Relaxed surfaces of Sr2Pd2Au15 (R-3m)

Miller indices refer to the conventional cell with roughly a = 9.7 Å, c = 14.1 Å. A slab's termination, or an adsorbate's site, needn't be the most stable one. Unless it was free, the lattice is the bulk crystal's, which may come from another functional.

A (01-11) slab (75 Au, 10 Pd and 10 Sr atoms), relaxed in r2SCAN with the first 26 atoms held:
95
Lattice="9.6049 0 0 -4.8025 16.2728 0 0 0 27.1814" pbc="T T F"
Au -1.437 6.451 11.519
Au 1.437 6.451 11.519
Pd 0 13.201 11.976
Au 4.802 13.85 12.332
Au 0 8.6 12.466
Au 4.802 3.35 12.6
Pd 0 3.999 12.956
Au -1.437 10.749 13.414
Au 1.437 10.749 13.414
Au 2.424 2.273 13.557
Au 7.181 2.273 13.557
Au 2.874 5.179 13.658
Au 6.731 5.179 13.658
Sr 4.802 10.6 13.655
Au -2.401 13.316 13.658
Au 2.401 13.316 13.658
Sr 0 16.032 13.66
Au 2.424 8.086 13.758
Au 7.181 8.086 13.758
Au -3.366 15.883 13.902
Au 3.366 15.883 13.902
Pd 0 6.359 14.359
Au 4.802 7.009 14.715
Au 0 1.758 14.849
Au 0 12.781 14.983
Pd 4.802 13.431 15.339
Au 4.802 6.011 8.053
Au 0 0.943 8.242
Pd 4.802 1.349 8.668
Au 3.223 8.124 8.706
Au 6.382 8.124 8.706
Au 2.194 2.592 8.774
Au 7.411 2.592 8.774
Au -2.425 16.028 8.806
Au 2.425 16.028 8.806
Au -2.234 10.679 8.851
Au 2.234 10.679 8.851
Au 2.372 5.476 8.977
Au 7.233 5.476 8.977
Sr 0 8.048 9.001
Sr 4.802 13.685 9.003
Au -1.456 13.234 9.179
Au 1.456 13.234 9.179
Pd 4.802 3.796 9.731
Au 0 4.352 9.791
Au 4.802 10.2 10.026
Au 0 15.348 10.126
Pd 0 10.902 10.516
Au 3.367 1.298 11.116
Au 6.238 1.298 11.116
Au -2.446 9.168 11.208
Au 2.446 9.168 11.208
Sr 0 1.232 11.277
Au 2.34 3.868 11.264
Au 7.265 3.868 11.264
Sr 4.802 6.646 11.267
Au -2.954 12.006 11.251
Au 2.954 12.006 11.251
Au -2.428 14.919 11.383
Au 2.428 14.919 11.383
Au 1.408 3.934 15.774
Au 8.197 3.934 15.774
Au -2.381 11.716 15.942
Au 2.381 11.716 15.942
Sr 4.802 3.73 15.99
Au 2.322 6.499 16.048
Au 7.283 6.499 16.048
Sr 0 9.121 16.028
Au 2.446 1.191 16.096
Au 7.159 1.191 16.096
Au -1.842 14.626 16.065
Au 1.842 14.626 16.065
Au 3.37 9.063 16.196
Au 6.235 9.063 16.196
Pd 4.802 15.744 16.817
Au 4.802 11.287 17.226
Au 4.802 0.133 17.294
Au 0 6.017 17.588
Pd 4.802 6.5 17.573
Au -3.358 13.431 18.125
Au 3.358 13.431 18.125
Sr 0 2.344 18.287
Au 2.597 4.857 18.272
Au 7.008 4.857 18.272
Sr 0 12.913 18.299
Au 3.36 2.303 18.529
Au 6.245 2.303 18.529
Au -2.217 7.712 18.546
Au 2.217 7.712 18.546
Au -2.367 10.56 18.499
Au 2.367 10.56 18.499
Au -2.557 15.992 18.465
Au 2.557 15.992 18.465
Pd 4.802 8.963 18.629
Au 0 9.347 19.064

A (12-32) slab (60 Au, 8 Pd and 8 Sr atoms), relaxed in r2SCAN with the first 30 atoms held:
76
Lattice="10.8485 0 0 1.1723 11.9736 0 0 0 26.6007" pbc="T T F"
Au 1.172 6.574 11.156
Au 3.884 6.195 11.438
Au 9.309 6.195 11.438
Au 6.597 5.816 11.721
Sr 10.608 9.546 11.918
Au 2.445 1.839 12.014
Au 4.794 3.61 11.988
Au 10.545 0.828 12.309
Au 5.121 0.864 12.282
Pd 10.841 3.85 12.309
Au 5.324 8.246 12.579
Au 7.183 10.256 12.872
Au 7.869 0.292 13.166
Pd 2.352 4.688 13.435
Au 2.648 7.709 13.435
Au 8.072 7.673 13.462
Au 10.749 6.699 13.73
Au 8.399 4.927 13.757
Sr 3.758 10.966 13.826
Au 6.597 2.722 14.024
Au 3.884 2.343 14.306
Au 9.309 2.343 14.306
Au 1.172 1.963 14.588
Sr 5.183 5.693 14.786
Au 9.041 9.96 14.882
Au 11.391 11.732 14.855
Au 11.717 8.986 15.15
Au 6.293 8.949 15.177
Pd 6.589 11.971 15.177
Au 10.749 4.393 15.446
Au 1.485 3.12 7.718
Au 9.572 2.379 7.964
Pd 0.947 0.38 8.084
Au 7.261 0.733 8.143
Au 7.066 3.453 8.089
Sr 2.634 6.822 8.275
Au 3.878 10.105 8.43
Au 6.595 10.254 8.45
Au 9.29 9.999 8.611
Au 1.174 9.69 8.72
Sr 4.094 1.392 8.965
Au 7.766 6.004 9.075
Au 10.232 7.561 9.131
Au 10.603 4.82 9.324
Au 5.193 4.949 9.305
Pd 5.329 7.883 9.61
Au 9.56 0.103 9.786
Au 0.513 2.253 10.115
Au 2.609 4.132 10.076
Pd 7.798 8.487 10.605
Au 8.078 11.527 10.6
Au 2.664 11.529 10.658
Au 2.941 8.82 10.901
Au 5.269 10.587 10.891
Sr 8.047 2.891 10.952
Au 1.858 6.33 15.676
Au 3.659 8.436 15.989
Au 7.96 3.851 16.202
Pd 7.914 0.497 16.364
Au 2.512 3.743 16.407
Au 2.938 0.987 16.647
Au 5.152 2.99 16.711
Sr 9.203 7.133 16.756
Au 2.326 10.829 16.999
Au 5.055 10.469 17.205
Au 7.795 9.974 17.436
Au 10.509 10.259 17.369
Sr 10.561 1.766 17.545
Au 3.736 6.02 17.733
Au 5.944 7.793 17.663
Pd 1.498 8.139 17.727
Au 5.566 0.527 17.922
Au 6.377 5.172 18.022
Au 0.825 5.407 18.088
Au 7.388 2.421 18.431
Au 9.216 4.493 18.61

A (0001) slab (45 Au, 6 Pd and 6 Sr atoms), relaxed in r2SCAN with the first 19 atoms held:
57
Lattice="9.6049 0 0 -4.8025 8.3181 0 0 0 28.0181" pbc="T T F"
Pd 0 5.545 12.362
Au 2.379 1.373 13.102
Au 7.226 1.373 13.102
Au 4.802 5.572 13.102
Au 4.802 0 13.32
Au -2.401 4.159 13.32
Au 2.401 4.159 13.32
Au 0 2.746 13.539
Au -2.424 6.945 13.539
Au 2.424 6.945 13.539
Pd 4.802 2.773 14.279
Sr 0 0 15.647
Au 3.366 0.284 15.651
Au 6.239 0.284 15.651
Au 1.929 2.773 15.651
Au 7.676 2.773 15.651
Au 3.366 5.262 15.651
Au 6.239 5.262 15.651
Sr 0 5.545 15.656
Pd 0 0 8.182
Au 4.802 0.03 8.643
Au 0 2.759 8.578
Au 2.427 4.144 8.643
Au 7.178 4.144 8.643
Au -2.413 6.938 8.578
Au 2.413 6.938 8.578
Au 2.381 1.374 8.824
Au 7.224 1.374 8.824
Au 4.802 5.569 8.824
Pd 0 5.545 9.589
Sr 4.802 2.773 10.868
Au -1.412 3.045 11.01
Au 1.412 3.045 11.01
Au -2.872 5.573 11.01
Au 2.872 5.573 11.01
Au -1.459 8.019 11.01
Au 1.459 8.019 11.01
Sr 0 0 11.088
Pd 4.802 2.773 17.037
Au 0 2.848 17.726
Au -2.336 6.894 17.726
Au 2.336 6.894 17.726
Au 2.372 1.369 17.977
Au 7.233 1.369 17.977
Au 4.802 5.58 17.977
Au 4.802 0 18.244
Au -2.401 4.159 18.244
Au 2.401 4.159 18.244
Pd 0 0 19.333
Sr 0 5.545 20.131
Sr 4.802 2.773 20.185
Au -1.373 2.433 20.33
Au 1.373 2.433 20.33
Au -3.382 5.913 20.33
Au 3.382 5.913 20.33
Au -2.009 8.291 20.33
Au 2.009 8.291 20.33

A (02-21) slab (45 Au, 6 Pd and 6 Sr atoms), relaxed in r2SCAN with the first 19 atoms held:
57
Lattice="9.6049 0 0 -4.8025 9.7277 0 0 0 26.6442" pbc="T T F"
Sr 4.802 8.151 11.687
Au -1.437 8.066 11.957
Au 1.437 8.066 11.957
Au 4.802 0.654 12.35
Au -2.401 5.518 12.35
Au 2.401 5.518 12.35
Au 3.366 2.969 12.742
Au 6.239 2.969 12.742
Sr 0 2.884 13.013
Au 2.379 0.471 13.728
Au 7.226 0.471 13.728
Au 4.802 5.324 13.766
Pd 0 6.041 13.952
Au -2.874 7.357 14.343
Au 2.874 7.357 14.343
Pd 0 8.673 14.734
Au 4.802 9.389 14.92
Au 2.424 4.514 14.958
Au 7.181 4.514 14.958
Sr 0 4.382 7.978
Au 3.42 4.337 8.263
Au 6.185 4.337 8.263
Au 2.566 1.787 8.373
Au 7.039 1.787 8.373
Au 4.802 6.724 8.587
Au -3.307 9.004 8.803
Au 3.307 9.004 8.803
Sr 0 9.049 9.154
Au 0 1.576 9.617
Au -2.248 6.544 9.569
Au 2.248 6.544 9.569
Pd 4.802 2.348 9.999
Au 1.8 3.625 10.43
Au 7.805 3.625 10.43
Pd 4.802 4.947 10.898
Au 0 5.775 10.918
Au 2.341 0.846 11.005
Au 7.264 0.846 11.005
Sr 4.802 2.052 15.685
Au 1.43 2.027 15.858
Au 8.175 2.027 15.858
Au 0 4.446 16.264
Au -2.279 9.214 16.292
Au 2.279 9.214 16.292
Au -1.489 6.626 16.979
Au 1.489 6.626 16.979
Sr 4.802 6.399 17.103
Au 2.422 4.076 17.765
Au 7.183 4.076 17.765
Pd 4.802 9.698 17.754
Au 0 9.148 17.883
Pd 0 2.6 18.256
Au 2.585 1.366 18.437
Au 7.02 1.366 18.437
Au 4.802 3.026 18.561
Au -2.672 8.348 18.83
Au 2.672 8.348 18.83

A (21-31) slab (60 Au, 8 Pd and 8 Sr atoms), relaxed in r2SCAN with the first 27 atoms held:
76
Lattice="7.2448 0 0 2.6332 16.7611 0 0 0 27.3678" pbc="T T F"
Au 3.589 4.065 11.857
Au 0.878 2.929 11.987
Pd 8.995 13.002 12
Au 1.317 5.628 12.301
Au 6.256 14.009 12.301
Au 1.755 8.328 12.615
Pd 3.517 15.016 12.602
Au 6.289 7.192 12.745
Au 4.538 12.063 13.219
Sr 3.003 0.67 13.325
Au 4.467 9.206 13.347
Au 6.743 0.843 13.376
Au 3.661 6.382 13.533
Au 2.194 10.757 13.835
Au 7.973 15.132 14.137
Au 2.257 3.91 14.293
Sr 5.997 4.082 14.345
Au 7.166 12.308 14.322
Au 7.095 9.451 14.451
Au 5.345 14.321 14.924
Pd 8.117 6.498 15.067
Au 2.633 13.186 15.054
Au 5.378 7.505 15.369
Au 3.072 15.885 15.369
Au 0.878 1.824 15.683
Pd 2.639 8.511 15.67
Au 5.411 0.688 15.813
Au 1.666 6.831 7.923
Au 1.097 0.362 8.22
Au 6.459 8.559 8.277
Sr 5.159 0.429 8.429
Au 6.602 5.447 8.423
Au 6.946 11.344 8.429
Au 4.471 10.319 8.807
Au 1.877 9.38 8.895
Au 4.529 3.829 9.038
Au 2.237 12.106 9.191
Pd 7.169 2.759 9.251
Pd 1.902 4.684 9.625
Au 7.355 13.786 9.647
Au 2.742 14.776 9.625
Au 2.712 1.979 9.883
Sr 4.027 7.156 10.138
Au 4.743 12.843 10.205
Au 5.413 15.736 10.197
Au 7.692 7.32 10.35
Au 0.538 0.46 10.88
Au 6.155 4.839 11.146
Au 3.159 10.478 11.242
Au 5.309 2.01 11.271
Sr 6.896 10.544 11.353
Au 8.005 15.946 11.389
Au 3.634 5.573 16.283
Sr 4.765 10.979 16.317
Au 3.702 2.744 16.394
Au 8.465 11.006 16.417
Au 5.479 16.658 16.514
Au 1.248 4.278 16.807
Au 6.971 8.632 17.411
Au 3.736 14.281 17.442
Au 6.246 5.751 17.458
Sr 7.673 14.364 17.546
Au 6.299 2.778 17.798
Pd 7.174 0.093 17.951
Au 4.333 7.727 18.016
Au 1.693 6.705 18.103
Pd 1.89 1.949 18.428
Au 2.206 9.377 18.5
Au 4.499 0.897 18.616
Au 2.638 12.101 18.632
Au 7.265 11.163 18.888
Sr 3.87 4.318 19.249
Au 4.77 10.164 19.237
Au 5.27 12.955 19.239
Au 5.127 15.876 19.184
Au 0.691 4.354 19.462

A (11-23) slab (60 Au, 8 Pd and 8 Sr atoms), relaxed in r2SCAN with the first 26 atoms held:
76
Lattice="7.2448 0 0 -0.8777 15.3696 0 0 0 27.9679" pbc="T T F"
Au 0.956 14.638 11.576
Au 5.928 9.549 11.733
Au 3.655 4.46 11.889
Au 1.027 5.577 12.062
Au 6.367 0.056 12.404
Au 3.584 10.827 12.404
Pd 6.373 12.366 12.42
Au 4.987 2.422 13.233
Au 0.956 10.094 13.264
Sr 1.248 2.484 13.402
Au 5.928 5.047 13.405
Sr 3.364 7.61 13.409
Au 1.867 12.732 13.405
Au 3.655 0.001 13.546
Au -0.376 7.673 13.578
Au 5.489 10.038 14.406
Pd 4.606 13.098 14.39
Au 0.15 14.637 14.406
Au 3.584 4.518 14.749
Au 0.956 5.635 14.921
Au 5.928 0.545 15.078
Au 2.778 10.826 15.234
Au 0.15 11.943 15.407
Au 3.584 1.824 15.75
Au 5.489 6.422 15.75
Pd 6.373 3.362 15.765
Au 1.798 1.727 7.83
Au 6.241 12.664 7.762
Pd 6.758 0.149 7.907
Au 6.253 9.984 8.14
Au 6.646 2.983 8.361
Au 0.912 8.098 8.501
Au 3.702 13.804 8.51
Au 1.121 14.415 8.494
Au 5.392 7.438 8.628
Au 4.674 4.675 9.089
Pd 0.073 5.607 9.394
Au 2.056 3.693 9.744
Au 2.779 6.441 9.879
Sr 4.276 1.255 9.975
Sr 1.233 11.445 9.966
Au 4.81 11.47 9.951
Au 6.01 13.978 10.137
Au 3.615 8.999 10.173
Au 0.571 1.342 10.349
Au 6.387 3.604 11.102
Pd 5.453 6.709 11.228
Au 1.063 8.279 11.181
Au 3.567 13.548 11.417
Au 1.01 1.08 16.65
Au 4.114 8.766 16.55
Au 5.002 11.476 16.74
Au 1.855 3.701 16.785
Sr 0.34 8.829 16.814
Sr 2.566 13.973 16.783
Au 2.785 6.379 16.887
Au 6.024 14.058 16.883
Au 5.598 1.204 17.714
Pd 4.567 4.196 17.655
Au 0.083 5.551 17.66
Au 2.645 10.836 18.06
Au -0.032 12.051 18.316
Au 2.874 1.811 18.636
Au 5.011 6.981 18.562
Pd 5.231 9.809 18.976
Au 0.374 2.847 19.079
Au 2.728 8.252 19.257
Au 4.689 12.725 19.287
Au 0.175 7.368 19.827
Sr -0.362 15.096 19.826
Au 3.43 15.133 19.792
Sr 2.62 5.022 19.908
Au 0.677 9.999 19.871
Au 2.003 12.845 19.894
Au 5.072 2.465 20.105
Au 6.093 4.934 20.074

A (10-10) slab (60 Au, 8 Pd and 8 Sr atoms), relaxed in r2SCAN:
76
Lattice="9.6049 0 0 0 13.9862 0 0 0 26.517" pbc="T T F"
Au 6.862 2.309 7.939
Au 7.027 6.87 7.938
Au 2.803 11.825 7.873
Au 1.442 13.978 8.902
Au 2.076 9.399 9.025
Au 7.545 9.445 9.008
Au 8.182 13.887 8.967
Au 9.585 2.278 9.141
Au 8.021 4.595 9.12
Sr 4.753 4.672 9.138
Au 0.066 7.482 9.103
Au 9.58 11.401 9.094
Sr 4.831 13.984 9.175
Pd 5.02 7.981 9.435
Pd 4.734 10.643 9.409
Au 1.138 4.692 9.618
Au 2.547 6.957 10.194
Au 2.487 2.209 10.251
Au 7.106 11.84 10.36
Au 7.218 2.075 10.61
Au 7.421 6.963 10.607
Au 2.334 11.865 10.564
Au 3.419 9.246 11.59
Au 6.322 9.337 11.641
Au 4.751 2.529 11.816
Au 6.742 4.611 11.849
Au 2.894 4.697 11.807
Pd 0.197 6.116 11.842
Sr 0.049 9.371 11.794
Sr 0.002 0.02 11.888
Au 4.838 6.698 11.929
Pd 9.412 3.371 11.987
Au 4.812 11.631 12.014
Au 3.356 0.009 12.139
Au 6.251 13.944 12.217
Au 2.259 2.348 13.111
Au 2.357 11.417 13.215
Au 2.483 7.22 13.253
Au 7.159 7.232 13.302
Au 7.286 11.429 13.264
Au 7.062 2.314 13.407
Au 1.449 4.704 14.3
Au 8.158 4.653 14.378
Pd 4.61 1.291 14.531
Au 0.009 7.017 14.503
Sr 4.804 4.642 14.63
Au 0.036 11.95 14.588
Au 1.94 0.051 14.668
Au 9.554 2.133 14.702
Sr 4.852 9.277 14.723
Pd 5 12.532 14.675
Au 7.697 13.951 14.71
Au 1.52 9.311 14.876
Au 8.221 9.402 14.927
Au 2.416 2.587 15.907
Au 2.618 11.685 15.91
Au 7.137 6.783 15.953
Au 2.303 6.808 16.157
Au 7.29 2.453 16.266
Au 7.35 11.691 16.323
Au 5.941 13.956 16.899
Pd 9.536 8.005 17.108
Pd 0.217 10.667 17.082
Sr 0.029 4.664 17.342
Au 3.218 0.067 17.397
Au 4.782 2.384 17.376
Au 4.778 7.247 17.423
Au 4.869 11.166 17.414
Sr 9.555 13.976 17.379
Au 2.743 9.203 17.509
Au 6.878 9.249 17.492
Au 6.245 4.67 17.615
Au 3.379 4.761 17.55
Au 2.06 2.353 18.578
Au 7.605 6.823 18.644
Au 2.224 11.778 18.579
